Relaxed structures from a DFT study of TiI2 adsorbed on Si/Ti-terminated Ti5Si3(0001)

They can include metastable forms and reference structures, such as a clean host or a free molecule. Learned potentials proposed many of the starting structures, and made any amorphous part.

A slab (I2Si36Ti55, net moment 4.8 μB), relaxed in rev-vdW-DF2 with the first 48 atoms held:
93
Lattice="12.894 0 0 -6.447 11.1665 0 0 0 22.5" pbc="T T F"
Si 6.447 0.807 6
Si 2.525 1.458 6
Si 10.369 1.458 6
Ti 0 1.858 6
Ti 4.838 2.793 6
Ti 8.056 2.793 6
Si 0 4.529 6
Si 3.922 5.18 6
Si 8.972 5.18 6
Ti 6.447 5.58 6
Ti -1.609 6.515 6
Ti 1.609 6.515 6
Si 6.447 8.251 6
Si -2.525 8.902 6
Si 2.525 8.902 6
Ti 0 9.303 6
Ti -4.838 10.237 6
Ti 4.838 10.237 6
Ti 4.298 0 7.276
Ti 8.596 0 7.276
Ti -2.149 3.722 7.276
Ti 2.149 3.722 7.276
Ti -4.298 7.444 7.276
Ti 4.298 7.444 7.276
Ti 1.609 0.929 8.552
Ti 11.285 0.929 8.552
Ti 6.447 1.864 8.552
Si 3.922 2.264 8.552
Si 8.972 2.264 8.552
Si 0 2.915 8.552
Ti 4.838 4.651 8.552
Ti 8.056 4.651 8.552
Ti 0 5.586 8.552
Si -2.525 5.987 8.552
Si 2.525 5.987 8.552
Si 6.447 6.637 8.552
Ti -1.609 8.373 8.552
Ti 1.609 8.373 8.552
Ti 6.447 9.308 8.552
Si -3.922 9.709 8.552
Si 3.922 9.709 8.552
Si 0 10.36 8.552
Ti 4.298 0 9.829
Ti 8.596 0 9.829
Ti -2.149 3.722 9.829
Ti 2.149 3.722 9.829
Ti -4.298 7.444 9.829
Ti 4.298 7.444 9.829
Si 2.559 1.48 11.095
Si 10.348 1.49 11.085
Ti 0.004 1.826 11.079
Ti 4.863 2.823 11.07
Ti 8.031 2.808 11.084
Si -0.003 4.489 11.09
Si 3.884 5.207 11.106
Si 9 5.197 11.095
Ti 6.445 5.556 11.075
Ti -1.585 6.526 11.073
Ti 1.57 6.516 11.065
Si 6.449 8.223 11.095
Si -2.556 8.914 11.087
Si 2.549 8.892 11.12
Ti -0.006 9.258 11.061
Ti -4.862 10.257 11.086
Ti 4.864 10.258 11.096
Si 6.434 0.773 11.154
Ti 2.175 11.146 12.402
Ti -2.138 3.732 12.536
Ti 2.14 3.721 12.534
Ti -4.294 7.449 12.542
Ti 4.313 7.465 12.537
Ti -2.187 11.152 12.524
Ti 1.617 0.929 13.471
Ti 11.274 0.938 13.479
Ti 4.844 4.64 13.472
Ti 8.037 4.638 13.462
Ti 0.008 5.59 13.465
Ti -1.603 8.361 13.457
Ti 6.455 9.298 13.476
Si 0.005 10.352 13.544
Si 8.987 2.245 13.627
Si 3.935 2.269 13.643
Si 2.522 5.995 13.632
Ti 1.64 8.386 13.637
Ti 6.445 1.837 13.652
Si 0 2.884 13.671
Si -2.502 5.997 13.662
Si 6.45 6.604 13.666
Si -3.954 9.718 13.694
Si 3.964 9.745 13.697
Ti 2.052 11.135 14.994
I 6.742 1.604 16.445
I 1.799 8.753 16.438

A slab (I2Si36Ti55, net moment 4.2 μB), relaxed in rev-vdW-DF2 with the first 48 atoms held:
93
Lattice="12.894 0 0 -6.447 11.1665 0 0 0 22.5" pbc="T T F"
Si 6.447 0.807 6
Si 2.525 1.458 6
Si 10.369 1.458 6
Ti 0 1.858 6
Ti 4.838 2.793 6
Ti 8.056 2.793 6
Si 0 4.529 6
Si 3.922 5.18 6
Si 8.972 5.18 6
Ti 6.447 5.58 6
Ti -1.609 6.515 6
Ti 1.609 6.515 6
Si 6.447 8.251 6
Si -2.525 8.902 6
Si 2.525 8.902 6
Ti 0 9.303 6
Ti -4.838 10.237 6
Ti 4.838 10.237 6
Ti 4.298 0 7.276
Ti 8.596 0 7.276
Ti -2.149 3.722 7.276
Ti 2.149 3.722 7.276
Ti -4.298 7.444 7.276
Ti 4.298 7.444 7.276
Ti 1.609 0.929 8.552
Ti 11.285 0.929 8.552
Ti 6.447 1.864 8.552
Si 3.922 2.264 8.552
Si 8.972 2.264 8.552
Si 0 2.915 8.552
Ti 4.838 4.651 8.552
Ti 8.056 4.651 8.552
Ti 0 5.586 8.552
Si -2.525 5.987 8.552
Si 2.525 5.987 8.552
Si 6.447 6.637 8.552
Ti -1.609 8.373 8.552
Ti 1.609 8.373 8.552
Ti 6.447 9.308 8.552
Si -3.922 9.709 8.552
Si 3.922 9.709 8.552
Si 0 10.36 8.552
Ti 4.298 0 9.829
Ti 8.596 0 9.829
Ti -2.149 3.722 9.829
Ti 2.149 3.722 9.829
Ti -4.298 7.444 9.829
Ti 4.298 7.444 9.829
Ti -4.864 10.271 11.048
Si 6.452 0.777 11.104
Si 2.568 1.49 11.147
Si 10.327 1.482 11.149
Ti 0 1.82 11.051
Ti 4.881 2.804 11.058
Ti 8.02 2.816 11.057
Si -0.001 4.484 11.12
Si 3.913 5.17 11.075
Si 8.995 5.193 11.102
Ti 6.453 5.565 11.09
Ti -1.582 6.534 11.086
Ti 1.597 6.514 11.105
Si 6.462 8.236 11.109
Si -2.573 8.925 11.12
Si 2.531 8.922 11.079
Ti -0.016 9.27 11.087
Ti 4.846 10.251 11.085
Ti 4.279 7.421 12.383
Ti -2.167 3.763 12.54
Ti 2.171 3.779 12.536
Ti 8.606 7.409 12.533
Ti 2.116 11.146 12.533
Ti -2.105 11.163 12.532
Ti 1.612 0.936 13.533
Ti 11.308 0.943 13.535
Ti 6.449 1.832 13.526
Ti 8.071 4.639 13.522
Ti 4.82 4.683 13.519
Ti -0.009 5.626 13.477
Ti -1.607 8.372 13.49
Ti 1.609 8.367 13.471
Ti 6.434 9.305 13.529
Si -3.899 9.693 13.547
Si 8.999 2.241 13.57
Si 3.894 2.255 13.568
Si 0.007 2.954 13.556
Si 6.444 6.676 13.64
Si 3.9 9.689 13.633
Si -2.502 6.008 13.714
Si 0.006 10.323 13.713
Si 2.516 6.003 13.779
Ti 4.324 7.47 14.878
I 0.035 0.016 15.721
I 6.445 3.689 15.692

A slab (I2Si36Ti55, net moment 4.6 μB), relaxed in rev-vdW-DF2 with the first 48 atoms held:
93
Lattice="12.894 0 0 -6.447 11.1665 0 0 0 22.5" pbc="T T F"
Si 6.447 0.807 6
Si 2.525 1.458 6
Si 10.369 1.458 6
Ti 0 1.858 6
Ti 4.838 2.793 6
Ti 8.056 2.793 6
Si 0 4.529 6
Si 3.922 5.18 6
Si 8.972 5.18 6
Ti 6.447 5.58 6
Ti -1.609 6.515 6
Ti 1.609 6.515 6
Si 6.447 8.251 6
Si -2.525 8.902 6
Si 2.525 8.902 6
Ti 0 9.303 6
Ti -4.838 10.237 6
Ti 4.838 10.237 6
Ti 4.298 0 7.276
Ti 8.596 0 7.276
Ti -2.149 3.722 7.276
Ti 2.149 3.722 7.276
Ti -4.298 7.444 7.276
Ti 4.298 7.444 7.276
Ti 1.609 0.929 8.552
Ti 11.285 0.929 8.552
Ti 6.447 1.864 8.552
Si 3.922 2.264 8.552
Si 8.972 2.264 8.552
Si 0 2.915 8.552
Ti 4.838 4.651 8.552
Ti 8.056 4.651 8.552
Ti 0 5.586 8.552
Si -2.525 5.987 8.552
Si 2.525 5.987 8.552
Si 6.447 6.637 8.552
Ti -1.609 8.373 8.552
Ti 1.609 8.373 8.552
Ti 6.447 9.308 8.552
Si -3.922 9.709 8.552
Si 3.922 9.709 8.552
Si 0 10.36 8.552
Ti 4.298 0 9.829
Ti 8.596 0 9.829
Ti -2.149 3.722 9.829
Ti 2.149 3.722 9.829
Ti -4.298 7.444 9.829
Ti 4.298 7.444 9.829
Si 6.45 0.768 11.118
Si 2.574 1.486 11.121
Si 10.329 1.486 11.123
Ti 0.004 1.828 11.085
Ti 4.878 2.811 11.051
Ti 8.022 2.814 11.054
Si -0.002 4.501 11.08
Si 3.892 5.183 11.11
Si 8.995 5.197 11.124
Ti 6.444 5.571 11.104
Ti -1.587 6.53 11.072
Ti 1.58 6.526 11.075
Si 6.468 8.236 11.075
Si -2.562 8.915 11.094
Si 2.526 8.922 11.119
Ti -0.018 9.264 11.079
Ti -4.854 10.269 11.075
Ti 4.858 10.258 11.081
Ti 4.303 7.468 12.381
Ti -2.115 3.747 12.541
Ti 2.113 3.73 12.528
Ti -4.297 7.448 12.544
Ti -2.134 11.13 12.536
Ti 2.149 11.139 12.531
Ti 0.001 5.637 13.447
Ti 1.606 0.929 13.483
Ti 11.311 0.936 13.48
Ti 6.452 1.834 13.528
Si 3.897 2.25 13.545
Ti 8.077 4.644 13.535
Ti 4.838 4.665 13.53
Ti -1.602 8.373 13.473
Ti 6.454 9.308 13.464
Si 9.003 2.251 13.557
Si 2.555 5.978 13.613
Ti 1.658 8.385 13.643
Si 0.005 2.892 13.703
Si -2.507 6.003 13.669
Si 6.432 6.673 13.684
Si -3.946 9.72 13.674
Si 3.975 9.729 13.669
Si 0.011 10.336 13.678
Ti 4.232 7.467 14.93
I 6.451 3.673 15.696
I 2.107 8.283 16.505
